Relaxed structures from a DFT study of an adlayer of N(CH3)2 on Al-terminated Al3Ti(110)

They can include metastable forms and reference structures, such as a clean host or a free molecule. Learned potentials proposed many of the starting structures, and made any amorphous part.

A slab (Al66C6H18N3Ti18), relaxed in rev-vdW-DF2 with the first 48 atoms held:
111
Lattice="10.842 0 0 -2.7105 12.9145 0 0 0 25" pbc="T T F"
Al 1.355 2.152 6
Al 4.066 2.152 6
Al 6.776 2.152 6
Al 9.487 2.152 6
Al -1.355 6.457 6
Al 1.355 6.457 6
Al 4.066 6.457 6
Al 6.776 6.457 6
Al -1.355 10.762 6
Al 1.355 10.762 6
Al 4.066 10.762 6
Al 6.776 10.762 6
Al 0 0 7.355
Ti 2.711 0 7.355
Al 5.421 0 7.355
Ti 8.132 0 7.355
Ti 0 4.305 7.355
Al 2.71 4.305 7.355
Ti 5.421 4.305 7.355
Al 8.132 4.305 7.355
Al 0 8.61 7.355
Ti 2.711 8.61 7.355
Al 5.421 8.61 7.355
Ti 8.131 8.61 7.355
Al 1.355 2.152 8.71
Al 4.066 2.152 8.71
Al 6.776 2.152 8.71
Al 9.487 2.152 8.71
Al -1.355 6.457 8.71
Al 1.355 6.457 8.71
Al 4.066 6.457 8.71
Al 6.776 6.457 8.71
Al -1.355 10.762 8.71
Al 1.355 10.762 8.71
Al 4.066 10.762 8.71
Al 6.776 10.762 8.71
Ti 0 0 10.066
Al 2.711 0 10.066
Ti 5.421 0 10.066
Al 8.132 0 10.066
Al 0 4.305 10.066
Ti 2.71 4.305 10.066
Al 5.421 4.305 10.066
Ti 8.132 4.305 10.066
Ti 0 8.61 10.066
Al 2.711 8.61 10.066
Ti 5.421 8.61 10.066
Al 8.131 8.61 10.066
Al 1.345 2.147 11.424
Al 4.06 2.15 11.414
Al 9.499 2.146 11.415
Al 6.778 2.152 11.406
Al -1.354 6.457 11.406
Al 1.367 6.451 11.415
Al 4.056 6.451 11.424
Al 6.77 6.455 11.414
Al -1.361 10.759 11.414
Al 1.357 10.762 11.406
Al 4.078 10.756 11.415
Al 6.766 10.756 11.424
Ti 8.126 0.03 12.71
Ti -0.005 4.335 12.71
Ti 2.705 8.64 12.71
Ti 2.713 0.006 12.781
Ti 5.424 4.311 12.781
Ti 8.134 8.616 12.781
Al 2.699 4.303 12.892
Al 5.41 8.607 12.892
Al 8.121 12.912 12.892
Al 8.147 4.296 12.994
Al 0.016 8.602 12.994
Al 2.727 12.906 12.994
Al 1.371 2.141 14.132
Al 4.071 2.143 14.067
Al 9.463 2.098 14.12
Al 6.767 2.155 14.057
Al 1.332 6.404 14.119
Al 4.081 6.445 14.133
Al 6.781 6.448 14.067
Al 9.478 6.46 14.057
Al 4.043 10.709 14.12
Al -1.35 10.753 14.067
Al 1.347 10.765 14.057
Al 6.792 10.75 14.132
N -0.009 2.089 15.607
N 2.7 6.394 15.607
N 5.412 10.7 15.607
H -0.11 4.199 15.862
H 2.79 4.287 15.888
H 2.607 8.505 15.862
H 5.505 8.594 15.89
H 5.316 12.811 15.86
H -2.625 12.897 15.889
C 0.093 0.906 16.486
C -0.128 3.284 16.471
C 2.796 5.211 16.485
C 2.583 7.589 16.471
C 5.511 9.518 16.486
C 5.295 11.896 16.47
H 9.764 3.258 17.037
H 1.632 7.567 17.034
H 4.344 11.873 17.034
H 1.034 0.937 17.064
H 3.735 5.24 17.067
H 6.451 9.548 17.067
H 10.092 0.882 17.197
H 0.702 3.317 17.198
H 1.95 5.188 17.192
H 3.412 7.618 17.2
H 4.666 9.495 17.195
H 6.124 11.927 17.197

A slab (Al66C8H24N4Ti18), relaxed in rev-vdW-DF2 with the first 48 atoms held:
120
Lattice="10.842 0 0 -2.7105 12.9145 0 0 0 25" pbc="T T F"
Al 1.355 2.152 6
Al 4.066 2.152 6
Al 6.776 2.152 6
Al 9.487 2.152 6
Al -1.355 6.457 6
Al 1.355 6.457 6
Al 4.066 6.457 6
Al 6.776 6.457 6
Al -1.355 10.762 6
Al 1.355 10.762 6
Al 4.066 10.762 6
Al 6.776 10.762 6
Al 0 0 7.355
Ti 2.711 0 7.355
Al 5.421 0 7.355
Ti 8.132 0 7.355
Ti 0 4.305 7.355
Al 2.71 4.305 7.355
Ti 5.421 4.305 7.355
Al 8.132 4.305 7.355
Al 0 8.61 7.355
Ti 2.711 8.61 7.355
Al 5.421 8.61 7.355
Ti 8.131 8.61 7.355
Al 1.355 2.152 8.71
Al 4.066 2.152 8.71
Al 6.776 2.152 8.71
Al 9.487 2.152 8.71
Al -1.355 6.457 8.71
Al 1.355 6.457 8.71
Al 4.066 6.457 8.71
Al 6.776 6.457 8.71
Al -1.355 10.762 8.71
Al 1.355 10.762 8.71
Al 4.066 10.762 8.71
Al 6.776 10.762 8.71
Ti 0 0 10.066
Al 2.711 0 10.066
Ti 5.421 0 10.066
Al 8.132 0 10.066
Al 0 4.305 10.066
Ti 2.71 4.305 10.066
Al 5.421 4.305 10.066
Ti 8.132 4.305 10.066
Ti 0 8.61 10.066
Al 2.711 8.61 10.066
Ti 5.421 8.61 10.066
Al 8.131 8.61 10.066
Al 1.349 2.145 11.433
Al 4.072 2.144 11.433
Al 6.77 2.145 11.433
Al 9.493 2.144 11.433
Al 1.356 6.459 11.388
Al 4.064 6.459 11.387
Al 6.777 6.459 11.388
Al 9.485 6.459 11.387
Al -1.349 10.752 11.426
Al 1.347 10.752 11.425
Al 4.072 10.752 11.426
Al 6.768 10.752 11.425
Ti 2.709 0.01 12.729
Ti 8.13 0.01 12.729
Ti -0.001 4.362 12.723
Ti 5.42 4.362 12.723
Al -0.001 8.606 12.838
Ti 2.709 8.605 12.754
Al 5.42 8.606 12.838
Ti 8.13 8.604 12.754
Al 2.709 12.901 12.948
Al 8.13 12.902 12.948
Al 2.71 4.296 13.019
Al 8.131 4.296 13.019
Al -1.362 6.485 14.025
Al 1.361 6.486 14.026
Al 4.059 6.485 14.025
Al 6.782 6.486 14.026
Al 1.375 2.119 14.145
Al 4.043 2.119 14.144
Al 6.796 2.119 14.145
Al 9.464 2.119 14.144
Al -1.369 10.685 14.148
Al 1.365 10.686 14.147
Al 4.053 10.685 14.147
Al 6.786 10.686 14.147
N -0.002 2.18 15.621
N 5.419 2.18 15.621
N -0.001 10.568 15.633
N 5.42 10.568 15.633
H -0.003 4.304 15.742
H 5.419 4.304 15.742
H 0.002 8.449 15.796
H 5.422 8.448 15.796
H -0.001 0.095 16.01
H 5.42 0.095 16.01
H -0.003 12.66 15.984
H 5.418 12.66 15.984
C -0.004 3.43 16.409
C 5.418 3.43 16.409
C 0 9.335 16.445
C 5.42 9.335 16.445
C -0.002 1.047 16.561
C 5.419 1.047 16.561
C -0.002 11.719 16.555
C 5.418 11.719 16.555
H 0.893 3.483 17.055
H 4.52 3.482 17.053
H 6.314 3.483 17.055
H 9.94 3.482 17.053
H -0.898 9.295 17.088
H 0.898 9.298 17.089
H 4.522 9.295 17.088
H 6.317 9.297 17.09
H 0.892 1.083 17.21
H 4.525 1.082 17.21
H 6.313 1.083 17.21
H 9.946 1.083 17.21
H -0.896 11.693 17.205
H 0.89 11.694 17.206
H 4.525 11.693 17.206
H 6.312 11.694 17.206

A slab (Al66C8H24N4Ti18), relaxed in rev-vdW-DF2 with the first 48 atoms held:
120
Lattice="10.842 0 0 -2.7105 12.9145 0 0 0 25" pbc="T T F"
Al 1.355 2.152 6
Al 4.066 2.152 6
Al 6.776 2.152 6
Al 9.487 2.152 6
Al -1.355 6.457 6
Al 1.355 6.457 6
Al 4.066 6.457 6
Al 6.776 6.457 6
Al -1.355 10.762 6
Al 1.355 10.762 6
Al 4.066 10.762 6
Al 6.776 10.762 6
Al 0 0 7.355
Ti 2.711 0 7.355
Al 5.421 0 7.355
Ti 8.132 0 7.355
Ti 0 4.305 7.355
Al 2.71 4.305 7.355
Ti 5.421 4.305 7.355
Al 8.132 4.305 7.355
Al 0 8.61 7.355
Ti 2.711 8.61 7.355
Al 5.421 8.61 7.355
Ti 8.131 8.61 7.355
Al 1.355 2.152 8.71
Al 4.066 2.152 8.71
Al 6.776 2.152 8.71
Al 9.487 2.152 8.71
Al -1.355 6.457 8.71
Al 1.355 6.457 8.71
Al 4.066 6.457 8.71
Al 6.776 6.457 8.71
Al -1.355 10.762 8.71
Al 1.355 10.762 8.71
Al 4.066 10.762 8.71
Al 6.776 10.762 8.71
Ti 0 0 10.066
Al 2.711 0 10.066
Ti 5.421 0 10.066
Al 8.132 0 10.066
Al 0 4.305 10.066
Ti 2.71 4.305 10.066
Al 5.421 4.305 10.066
Ti 8.132 4.305 10.066
Ti 0 8.61 10.066
Al 2.711 8.61 10.066
Ti 5.421 8.61 10.066
Al 8.131 8.61 10.066
Al 1.364 2.16 11.432
Al 4.059 2.16 11.419
Al 6.783 2.161 11.419
Al 9.48 2.161 11.433
Al -1.34 6.462 11.412
Al 1.347 6.465 11.416
Al 4.062 6.462 11.41
Al 6.779 6.461 11.398
Al -1.369 10.765 11.418
Al 1.348 10.763 11.404
Al 4.071 10.761 11.411
Al 6.786 10.766 11.414
Ti 0.003 4.274 12.722
Ti 8.129 8.563 12.713
Ti -0.001 12.871 12.727
Ti 5.413 12.89 12.718
Ti 5.422 4.323 12.756
Ti 2.718 8.604 12.773
Al -0.002 0.007 12.941
Al 2.701 4.312 12.893
Al 8.149 4.31 12.891
Al -0.009 8.608 12.882
Al 5.418 0.008 13.018
Al 5.437 8.615 12.984
Al 6.775 6.447 14.043
Al 4.096 2.207 14.108
Al 6.744 2.212 14.108
Al -1.349 6.49 14.133
Al 1.385 6.485 14.12
Al 4.082 6.463 14.062
Al -1.358 10.755 14.137
Al 1.355 10.757 14.05
Al 4.052 10.758 14.061
Al 6.737 10.799 14.109
Al 1.355 2.194 14.171
Al 9.484 2.19 14.173
N 2.787 2.22 15.624
N 8.052 2.238 15.628
N 0.041 6.577 15.623
N 8.082 10.767 15.613
H 8.023 8.649 15.813
H 0.053 8.694 15.835
H 2.792 0.107 15.853
H 8.013 0.128 15.875
H 2.797 4.324 15.912
H 8.077 4.345 15.897
H 0.01 4.478 15.955
H 8.14 12.864 15.953
C 7.949 9.55 16.441
C 2.887 1.013 16.47
C 7.931 1.041 16.484
C 2.885 3.401 16.502
C 7.972 3.428 16.495
C 0.039 5.415 16.533
C 0.137 7.791 16.457
C 8.097 11.924 16.525
H 3.866 0.979 16.986
H 6.951 1.028 16.999
H 3.861 3.417 17.022
H 6.995 3.467 17.013
H 1.11 7.823 16.981
H 6.97 9.536 16.955
H 2.094 1.014 17.238
H 0.945 5.42 17.165
H -0.839 5.453 17.202
H -0.666 7.799 17.214
H 8.741 9.52 17.209
H -1.868 11.874 17.195
H 7.188 11.932 17.152
H 8.723 1.036 17.254
H 2.087 3.382 17.265
H 8.769 3.403 17.259

A slab (Al66C8H24N4Ti18), relaxed in rev-vdW-DF2 with the first 48 atoms held:
120
Lattice="10.842 0 0 -2.7105 12.9145 0 0 0 25" pbc="T T F"
Al 1.355 2.152 6
Al 4.066 2.152 6
Al 6.776 2.152 6
Al 9.487 2.152 6
Al -1.355 6.457 6
Al 1.355 6.457 6
Al 4.066 6.457 6
Al 6.776 6.457 6
Al -1.355 10.762 6
Al 1.355 10.762 6
Al 4.066 10.762 6
Al 6.776 10.762 6
Al 0 0 7.355
Ti 2.711 0 7.355
Al 5.421 0 7.355
Ti 8.132 0 7.355
Ti 0 4.305 7.355
Al 2.71 4.305 7.355
Ti 5.421 4.305 7.355
Al 8.132 4.305 7.355
Al 0 8.61 7.355
Ti 2.711 8.61 7.355
Al 5.421 8.61 7.355
Ti 8.131 8.61 7.355
Al 1.355 2.152 8.71
Al 4.066 2.152 8.71
Al 6.776 2.152 8.71
Al 9.487 2.152 8.71
Al -1.355 6.457 8.71
Al 1.355 6.457 8.71
Al 4.066 6.457 8.71
Al 6.776 6.457 8.71
Al -1.355 10.762 8.71
Al 1.355 10.762 8.71
Al 4.066 10.762 8.71
Al 6.776 10.762 8.71
Ti 0 0 10.066
Al 2.711 0 10.066
Ti 5.421 0 10.066
Al 8.132 0 10.066
Al 0 4.305 10.066
Ti 2.71 4.305 10.066
Al 5.421 4.305 10.066
Ti 8.132 4.305 10.066
Ti 0 8.61 10.066
Al 2.711 8.61 10.066
Ti 5.421 8.61 10.066
Al 8.131 8.61 10.066
Al 1.362 2.161 11.428
Al 4.059 2.164 11.426
Al 6.784 2.16 11.426
Al 9.481 2.159 11.43
Al -1.355 6.459 11.397
Al 1.358 6.461 11.411
Al 4.074 6.467 11.413
Al 6.764 6.464 11.41
Al -1.364 10.765 11.413
Al 1.351 10.762 11.41
Al 4.072 10.765 11.404
Al 6.789 10.765 11.416
Ti 5.42 4.298 12.705
Ti 8.136 8.562 12.711
Ti 0.011 12.89 12.718
Ti 5.423 12.872 12.729
Ti 0.001 4.303 12.775
Ti 2.704 8.604 12.772
Al 2.718 4.314 12.89
Al 8.12 4.31 12.892
Al 5.431 8.609 12.877
Al -2.707 12.906 12.927
Al 5.426 0.028 13.043
Al -0.014 8.616 12.984
Al -1.351 6.448 14.042
Al 4.067 10.762 14.049
Al 1.344 2.17 14.141
Al 4.086 2.237 14.14
Al 6.76 2.235 14.142
Al 9.502 2.172 14.145
Al 1.341 6.466 14.063
Al 4.04 6.487 14.117
Al 6.771 6.494 14.133
Al -1.314 10.796 14.108
Al 1.37 10.76 14.059
Al 6.779 10.751 14.133
N 2.713 2.237 15.625
N 8.131 2.235 15.629
N 5.381 6.598 15.621
N 8.18 10.756 15.608
H 8.247 8.638 15.809
H 5.371 8.716 15.82
H 2.847 0.129 15.878
H 8.012 0.126 15.878
H 2.588 4.341 15.904
H 8.24 4.34 15.905
H 5.416 4.504 15.973
H 8.113 12.851 15.954
C 5.279 7.817 16.446
C 8.32 9.538 16.436
C 2.841 1.045 16.488
C 8.015 1.04 16.49
C 2.59 3.417 16.5
C 8.24 3.417 16.504
C 5.389 5.446 16.543
C 8.157 11.91 16.523
H -1.541 9.528 16.947
H 4.302 7.855 16.962
H 3.784 1.086 17.066
H 7.075 1.074 17.074
H 1.645 3.375 17.074
H 9.18 3.382 17.086
H 2.003 0.997 17.206
H 8.858 0.995 17.203
H 3.428 3.453 17.219
H 7.395 3.45 17.215
H 4.487 5.456 17.179
H 6.271 5.492 17.206
H 6.075 7.829 17.211
H 7.531 9.507 17.207
H -1.78 11.918 17.155
H 7.277 11.853 17.189

A slab (Al66C8H24N4Ti18), relaxed in rev-vdW-DF2 with the first 48 atoms held:
120
Lattice="10.842 0 0 -2.7105 12.9145 0 0 0 25" pbc="T T F"
Al 1.355 2.152 6
Al 4.066 2.152 6
Al 6.776 2.152 6
Al 9.487 2.152 6
Al -1.355 6.457 6
Al 1.355 6.457 6
Al 4.066 6.457 6
Al 6.776 6.457 6
Al -1.355 10.762 6
Al 1.355 10.762 6
Al 4.066 10.762 6
Al 6.776 10.762 6
Al 0 0 7.355
Ti 2.711 0 7.355
Al 5.421 0 7.355
Ti 8.132 0 7.355
Ti 0 4.305 7.355
Al 2.71 4.305 7.355
Ti 5.421 4.305 7.355
Al 8.132 4.305 7.355
Al 0 8.61 7.355
Ti 2.711 8.61 7.355
Al 5.421 8.61 7.355
Ti 8.131 8.61 7.355
Al 1.355 2.152 8.71
Al 4.066 2.152 8.71
Al 6.776 2.152 8.71
Al 9.487 2.152 8.71
Al -1.355 6.457 8.71
Al 1.355 6.457 8.71
Al 4.066 6.457 8.71
Al 6.776 6.457 8.71
Al -1.355 10.762 8.71
Al 1.355 10.762 8.71
Al 4.066 10.762 8.71
Al 6.776 10.762 8.71
Ti 0 0 10.066
Al 2.711 0 10.066
Ti 5.421 0 10.066
Al 8.132 0 10.066
Al 0 4.305 10.066
Ti 2.71 4.305 10.066
Al 5.421 4.305 10.066
Ti 8.132 4.305 10.066
Ti 0 8.61 10.066
Al 2.711 8.61 10.066
Ti 5.421 8.61 10.066
Al 8.131 8.61 10.066
Al 1.342 2.149 11.42
Al 4.056 2.147 11.409
Al 6.782 2.15 11.401
Al 9.497 2.151 11.417
Al 6.784 6.448 11.41
Al 1.354 6.452 11.401
Al 4.069 6.451 11.409
Al 9.47 6.451 11.417
Al -1.332 10.763 11.412
Al 4.049 10.767 11.401
Al 6.779 10.762 11.405
Al 1.357 10.763 11.49
Ti 2.721 0.025 12.725
Ti -0.01 4.356 12.724
Ti 2.715 8.573 12.74
Ti 8.131 8.643 12.719
Ti 8.143 0.021 12.751
Ti 5.403 4.276 12.767
Al 0.02 0.009 12.894
Al 8.133 4.305 12.881
Al -0.003 8.606 12.916
Al 2.71 12.902 12.9
Al 2.681 4.282 12.989
Al 5.426 8.592 13.008
Al 6.774 2.137 14.047
Al 1.37 2.091 14.133
Al 4.066 2.137 14.064
Al 9.463 2.154 14.116
Al 4.041 6.423 14.059
Al 6.707 6.383 14.09
Al 1.343 6.458 14.053
Al -1.366 10.745 14.105
Al 4.175 10.801 14.063
Al 6.808 10.775 14.05
Al 9.446 6.449 14.152
Al 1.449 10.732 14.365
N -0.023 2.127 15.609
N 8.005 6.364 15.612
N -0.102 10.65 15.657
N 3.036 10.857 15.68
H 0.109 4.241 15.83
H 10.658 0.032 15.923
H 5.657 0.052 15.947
H 8.107 4.257 15.866
H -0.171 8.536 15.89
H 7.885 8.468 15.884
H 3.062 8.747 15.968
H -0.094 12.755 15.975
C -0.174 0.965 16.505
C 0.103 3.334 16.454
C 7.938 5.162 16.466
C 7.806 7.545 16.477
C -0.189 9.447 16.507
C 3.311 9.668 16.518
C 3.263 12.068 16.497
C -0.17 11.822 16.555
H 4.337 12.18 16.744
H 4.383 9.623 16.798
H 6.944 5.078 16.942
H 6.804 7.516 16.946
H 1.044 3.302 17.034
H 9.717 1.033 17.066
H -1.124 9.465 17.091
H -1.125 11.818 17.11
H 0.654 0.929 17.234
H 10.104 3.394 17.167
H 0.652 9.406 17.218
H 8.702 5.216 17.261
H 8.559 7.563 17.284
H 0.645 11.794 17.296
H 2.7 12.014 17.444
H 2.723 9.701 17.451

A slab (Al66C10H30N5Ti18), relaxed in rev-vdW-DF2 with the first 48 atoms held:
129
Lattice="10.842 0 0 -2.7105 12.9145 0 0 0 25" pbc="T T F"
Al 1.355 2.152 6
Al 4.066 2.152 6
Al 6.776 2.152 6
Al 9.487 2.152 6
Al -1.355 6.457 6
Al 1.355 6.457 6
Al 4.066 6.457 6
Al 6.776 6.457 6
Al -1.355 10.762 6
Al 1.355 10.762 6
Al 4.066 10.762 6
Al 6.776 10.762 6
Al 0 0 7.355
Ti 2.711 0 7.355
Al 5.421 0 7.355
Ti 8.132 0 7.355
Ti 0 4.305 7.355
Al 2.71 4.305 7.355
Ti 5.421 4.305 7.355
Al 8.132 4.305 7.355
Al 0 8.61 7.355
Ti 2.711 8.61 7.355
Al 5.421 8.61 7.355
Ti 8.131 8.61 7.355
Al 1.355 2.152 8.71
Al 4.066 2.152 8.71
Al 6.776 2.152 8.71
Al 9.487 2.152 8.71
Al -1.355 6.457 8.71
Al 1.355 6.457 8.71
Al 4.066 6.457 8.71
Al 6.776 6.457 8.71
Al -1.355 10.762 8.71
Al 1.355 10.762 8.71
Al 4.066 10.762 8.71
Al 6.776 10.762 8.71
Ti 0 0 10.066
Al 2.711 0 10.066
Ti 5.421 0 10.066
Al 8.132 0 10.066
Al 0 4.305 10.066
Ti 2.71 4.305 10.066
Al 5.421 4.305 10.066
Ti 8.132 4.305 10.066
Ti 0 8.61 10.066
Al 2.711 8.61 10.066
Ti 5.421 8.61 10.066
Al 8.131 8.61 10.066
Al 1.361 2.158 11.428
Al 4.059 2.158 11.418
Al 6.782 2.161 11.42
Al 9.478 2.16 11.43
Al -1.347 6.465 11.424
Al 1.348 6.464 11.417
Al 4.071 6.468 11.415
Al 6.769 6.468 11.423
Al -1.367 10.765 11.407
Al 1.352 10.763 11.397
Al 4.069 10.764 11.398
Al 6.787 10.766 11.406
Ti -0.001 4.27 12.735
Ti 5.421 4.299 12.713
Ti 8.131 8.582 12.707
Ti 0.004 12.866 12.717
Ti 5.415 12.869 12.719
Ti 2.709 8.61 12.758
Al 2.707 4.296 12.93
Al 8.134 4.32 12.947
Al -0.011 8.611 12.878
Al 5.429 8.614 12.874
Al 8.13 12.907 12.919
Al 5.42 0.012 13.018
Al 1.363 10.748 14.04
Al 4.054 10.752 14.041
Al 4.094 2.202 14.114
Al 6.747 2.211 14.115
Al 1.374 6.491 14.12
Al 4.045 6.493 14.117
Al -1.346 10.769 14.117
Al 6.764 10.769 14.116
Al 1.348 2.148 14.155
Al 9.488 2.157 14.158
Al -1.36 6.525 14.157
Al 6.775 6.527 14.158
N 2.761 2.136 15.622
N 8.076 2.163 15.629
N 0.048 6.593 15.633
N 5.366 6.617 15.633
N 8.129 10.822 15.621
H 2.846 0.018 15.805
H 7.984 0.047 15.823
H 5.313 8.732 15.843
H 10.833 0.018 15.898
H -0.008 4.495 15.949
H 0.106 8.706 15.859
H 8.133 8.717 15.921
H 2.691 4.224 15.981
H 8.148 4.256 15.973
H 5.419 4.524 15.967
C 2.92 0.916 16.436
C 7.919 0.948 16.451
C 2.74 3.281 16.545
C 8.097 3.316 16.543
C 0.036 5.426 16.534
C 5.376 5.46 16.544
C 0.183 7.797 16.472
C 5.228 7.827 16.462
C 8.134 9.647 16.511
C 8.123 12.007 16.495
H 3.91 0.909 16.934
H 6.933 0.947 16.956
H 1.166 7.806 16.979
H 4.239 7.844 16.959
H -1.83 12.002 17.149
H 7.228 11.999 17.142
H 2.144 0.874 17.221
H 8.701 0.906 17.229
H 1.865 3.219 17.217
H 3.65 3.287 17.172
H 7.188 3.328 17.17
H 8.972 3.258 17.216
H 0.945 5.414 17.162
H -0.839 5.47 17.209
H 4.466 5.455 17.171
H 6.251 5.509 17.219
H -0.604 7.815 17.247
H 6.007 7.848 17.243
H -1.814 9.664 17.158
H 7.245 9.661 17.166

A slab (Al66C10H30N5Ti18), relaxed in rev-vdW-DF2 with the first 48 atoms held:
129
Lattice="10.842 0 0 -2.7105 12.9145 0 0 0 25" pbc="T T F"
Al 1.355 2.152 6
Al 4.066 2.152 6
Al 6.776 2.152 6
Al 9.487 2.152 6
Al -1.355 6.457 6
Al 1.355 6.457 6
Al 4.066 6.457 6
Al 6.776 6.457 6
Al -1.355 10.762 6
Al 1.355 10.762 6
Al 4.066 10.762 6
Al 6.776 10.762 6
Al 0 0 7.355
Ti 2.711 0 7.355
Al 5.421 0 7.355
Ti 8.132 0 7.355
Ti 0 4.305 7.355
Al 2.71 4.305 7.355
Ti 5.421 4.305 7.355
Al 8.132 4.305 7.355
Al 0 8.61 7.355
Ti 2.711 8.61 7.355
Al 5.421 8.61 7.355
Ti 8.131 8.61 7.355
Al 1.355 2.152 8.71
Al 4.066 2.152 8.71
Al 6.776 2.152 8.71
Al 9.487 2.152 8.71
Al -1.355 6.457 8.71
Al 1.355 6.457 8.71
Al 4.066 6.457 8.71
Al 6.776 6.457 8.71
Al -1.355 10.762 8.71
Al 1.355 10.762 8.71
Al 4.066 10.762 8.71
Al 6.776 10.762 8.71
Ti 0 0 10.066
Al 2.711 0 10.066
Ti 5.421 0 10.066
Al 8.132 0 10.066
Al 0 4.305 10.066
Ti 2.71 4.305 10.066
Al 5.421 4.305 10.066
Ti 8.132 4.305 10.066
Ti 0 8.61 10.066
Al 2.711 8.61 10.066
Ti 5.421 8.61 10.066
Al 8.131 8.61 10.066
Al 4.078 2.138 11.426
Al 6.774 2.141 11.441
Al 9.494 2.148 11.435
Al 1.352 2.151 11.423
Al 1.343 6.456 11.404
Al 4.063 6.46 11.404
Al 6.78 6.46 11.408
Al 9.466 6.454 11.414
Al -1.342 10.757 11.409
Al 1.344 10.751 11.394
Al 4.068 10.753 11.449
Al 6.781 10.761 11.356
Ti 2.716 0.006 12.706
Ti 5.407 4.343 12.723
Ti -0.005 4.353 12.734
Ti 8.119 8.661 12.701
Ti 2.697 8.621 12.76
Ti 5.433 12.899 12.766
Al 0.022 0.025 12.885
Al 8.126 4.31 12.938
Al -0.024 8.603 12.866
Al 2.713 12.87 12.932
Al 2.701 4.287 13.04
Al 5.418 8.624 12.957
Al 4.036 6.478 14.05
Al 6.804 10.795 13.968
Al 1.375 2.085 14.141
Al 4.04 2.083 14.126
Al 6.731 6.423 14.1
Al 1.347 6.471 14.051
Al 9.473 6.481 14.134
Al -1.353 10.737 14.12
Al 1.358 10.69 14.093
Al 6.795 2.113 14.159
Al 9.468 2.127 14.154
Al 4.086 10.731 14.328
N 0.013 2.094 15.629
N 5.394 2.116 15.617
N 8.065 6.487 15.609
N 0.019 10.621 15.609
H 5.288 4.234 15.801
H -0.036 8.506 15.83
H 7.969 8.606 15.793
H 0.101 4.208 15.855
H 0.055 12.718 15.939
H 8.05 12.906 15.931
H 5.53 0.021 15.989
H 8.148 4.395 15.971
N 4.309 10.56 16.167
H 3.183 8.786 16.288
C 5.257 3.337 16.437
C 7.897 7.708 16.425
H 5.497 12.278 16.402
C -0.059 0.921 16.519
C 5.474 0.97 16.542
C 0.117 3.3 16.476
C 8.097 5.34 16.534
C 0.049 9.41 16.45
C 0.062 11.782 16.518
H 6.906 7.709 16.918
C 3.837 9.415 16.912
H 4.294 3.331 16.983
H 0.994 9.355 17.017
C 5.166 11.398 16.975
H 9.869 0.965 17.14
H 1.063 3.288 17.051
H 0.975 11.747 17.138
H 0.813 0.897 17.196
H 4.593 0.95 17.207
H 6.376 1.056 17.175
H 10.122 3.339 17.195
H 6.071 3.392 17.18
H 7.192 5.331 17.166
H 8.976 5.408 17.198
H 8.669 7.754 17.211
H -0.784 9.431 17.173
H -0.81 11.771 17.196
H 4.676 8.774 17.263
H 6.076 10.856 17.324
H 3.272 9.72 17.821
H 4.645 11.756 17.889

A slab (Al66C10H30N5Ti18), relaxed in rev-vdW-DF2 with the first 48 atoms held:
129
Lattice="10.842 0 0 -2.7105 12.9145 0 0 0 25" pbc="T T F"
Al 1.355 2.152 6
Al 4.066 2.152 6
Al 6.776 2.152 6
Al 9.487 2.152 6
Al -1.355 6.457 6
Al 1.355 6.457 6
Al 4.066 6.457 6
Al 6.776 6.457 6
Al -1.355 10.762 6
Al 1.355 10.762 6
Al 4.066 10.762 6
Al 6.776 10.762 6
Al 0 0 7.355
Ti 2.711 0 7.355
Al 5.421 0 7.355
Ti 8.132 0 7.355
Ti 0 4.305 7.355
Al 2.71 4.305 7.355
Ti 5.421 4.305 7.355
Al 8.132 4.305 7.355
Al 0 8.61 7.355
Ti 2.711 8.61 7.355
Al 5.421 8.61 7.355
Ti 8.131 8.61 7.355
Al 1.355 2.152 8.71
Al 4.066 2.152 8.71
Al 6.776 2.152 8.71
Al 9.487 2.152 8.71
Al -1.355 6.457 8.71
Al 1.355 6.457 8.71
Al 4.066 6.457 8.71
Al 6.776 6.457 8.71
Al -1.355 10.762 8.71
Al 1.355 10.762 8.71
Al 4.066 10.762 8.71
Al 6.776 10.762 8.71
Ti 0 0 10.066
Al 2.711 0 10.066
Ti 5.421 0 10.066
Al 8.132 0 10.066
Al 0 4.305 10.066
Ti 2.71 4.305 10.066
Al 5.421 4.305 10.066
Ti 8.132 4.305 10.066
Ti 0 8.61 10.066
Al 2.711 8.61 10.066
Ti 5.421 8.61 10.066
Al 8.131 8.61 10.066
Al 4.072 6.464 11.348
Al 1.339 2.149 11.43
Al 6.762 2.144 11.431
Al 9.485 2.144 11.428
Al 4.066 2.153 11.43
Al 6.78 6.458 11.387
Al 9.485 6.454 11.366
Al -1.341 10.744 11.422
Al 1.354 10.752 11.433
Al 4.074 10.75 11.428
Al 6.773 10.754 11.419
Al 1.363 6.455 11.456
Ti 2.707 0.021 12.72
Ti 8.124 0.006 12.724
Ti -0.019 4.368 12.734
Ti 5.417 4.362 12.714
Ti 2.725 8.588 12.744
Al 5.43 8.62 12.832
Ti 8.134 8.606 12.752
Al 0.011 8.572 12.871
Al 8.124 12.895 12.921
Al 2.693 4.325 13.037
Al 8.121 4.288 13.012
Al 2.706 12.895 12.954
Al 4.085 6.496 13.946
Al 6.784 6.486 14.023
Al 9.464 6.466 13.985
Al 1.372 2.111 14.128
Al 4.044 2.11 14.139
Al 6.79 2.125 14.14
Al 9.447 2.094 14.123
Al -1.379 10.73 14.125
Al 1.377 10.653 14.149
Al 4.048 10.675 14.149
Al 6.781 10.689 14.147
Al 1.369 6.494 14.424
N -0.017 2.118 15.582
N 5.416 2.206 15.617
N 5.418 10.566 15.633
N -0.022 10.657 15.604
H -0.019 4.232 15.68
H 5.379 4.332 15.706
H 5.433 8.447 15.789
H -0.152 8.555 15.823
H 0.062 12.757 15.915
H 10.826 0.036 15.985
H 5.449 0.128 16.035
H 5.398 12.656 15.99
N 1.434 6.495 16.289
C -0.019 3.369 16.36
C 5.397 3.468 16.387
H 3.516 6.849 16.399
C 5.429 9.331 16.441
C -0.087 9.452 16.448
C -0.024 0.992 16.528
C 0.036 11.825 16.501
C 5.443 1.087 16.574
H -0.632 6.204 16.644
C 5.399 11.713 16.558
H 0.881 3.432 17
H 9.926 3.426 17.006
H 4.501 3.515 17.034
H 6.296 3.547 17.026
C 2.643 6.696 17.057
H 4.535 9.286 17.089
H 6.33 9.295 17.081
H 0.819 9.37 17.077
H -0.974 9.491 17.107
H 0.938 11.773 17.138
H 0.861 1.039 17.188
H 9.916 1.033 17.166
H 4.558 1.12 17.235
H 6.345 1.144 17.21
C 0.314 6.354 17.193
H 4.498 11.679 17.198
H 6.284 11.692 17.22
H -0.845 11.842 17.166
H 2.868 5.824 17.711
H 2.574 7.586 17.722
H 0.183 7.252 17.834
H 0.446 5.5 17.889
